Orthorhombic Sr2Bi2S7 from first principles

This crystal was modelled from Sr2Bi2O7 (Imma; itself a constructed crystal) by replacing O by S.

How was it computed?
We optimised the atoms and lattice with plane-wave r2SCAN in VASP, keeping the symmetry. For comparison we relaxed it with PBEsol (VASP).

Computing times, on virtual CPUs of a shared AMD EPYC server
Method | k-points | One run
r2SCAN (VASP) | 5×5×5 | 3.3 min on 16 CPUs
PBEsol (VASP) | 5×5×5 | 3.2 min on 12 CPUs
MS0 (VASP) | 5×5×5 | 12 min on 8 CPUs
HSE06 (VASP) | 3×3×3 | 2.9 h on 16 CPUs
One run is the wall time to compute the 22-atom cell from scratch, at fixed geometry with those k-points, plus any analysis of its bands, orbitals and charges, which differs between methods.

The cell's proportions changed by 47% as it relaxed. A machine-learned potential finds that this structure, once disturbed, distorts and gains at least 43 meV per atom. The formation energy's elemental references include the S8 molecule. The density of states is a broadened average over interpolated bands, and can be 20% or more from the value at the Fermi level itself.

Where are the atoms?
The crystal is orthorhombic (Imma). Its primitive cell in fractional coordinates:
a, b, c = 9.121, 9.121, 9.121 Å; α, β, γ = 107.04°, 111.48°, 109.93°
S 0.559 0.809 0.75
S 0.441 0.191 0.25
S 0.8783 0.2579 0.6204
S 0.1217 0.7421 0.3796
S 0.1375 0.2579 0.8796
S 0.8625 0.7421 0.1204
S 0.135 0.7466 0.8548
S 0.865 0.2534 0.1452
S 0.3918 0.2802 0.6452
S 0.6082 0.7198 0.3548
S 0.865 0.7198 0.6116
S 0.135 0.2802 0.3884
S 0.6082 0.2534 0.8884
S 0.3918 0.7466 0.1116
Sr 0.5 0 0.5
Sr 0 0 0
Sr 0 0.5 0
Sr 0 0 0.5
Bi 0 0.5 0.5
Bi 0.5 0.5 0
Bi 0.5 0 0
Bi 0.5 0.5 0.5

What is known of its stability?
At 0 K, the machine-learned potential SevenNet-0 finds it unstable, with imaginary vibration at the zone centre (down to 160i cm⁻¹).

What does the calculation predict?
Method | Formation energy (eV/atom) | Volume per atom (Å³) | Density of states within 0.4 eV of E_F (states/eV per atom)
r2SCAN | −0.844 | 26.51 | 0.25
PBEsol | −0.772 | 25.68 | 0.24

It has no band gap in r2SCAN, and the states at the Fermi level are mainly S p.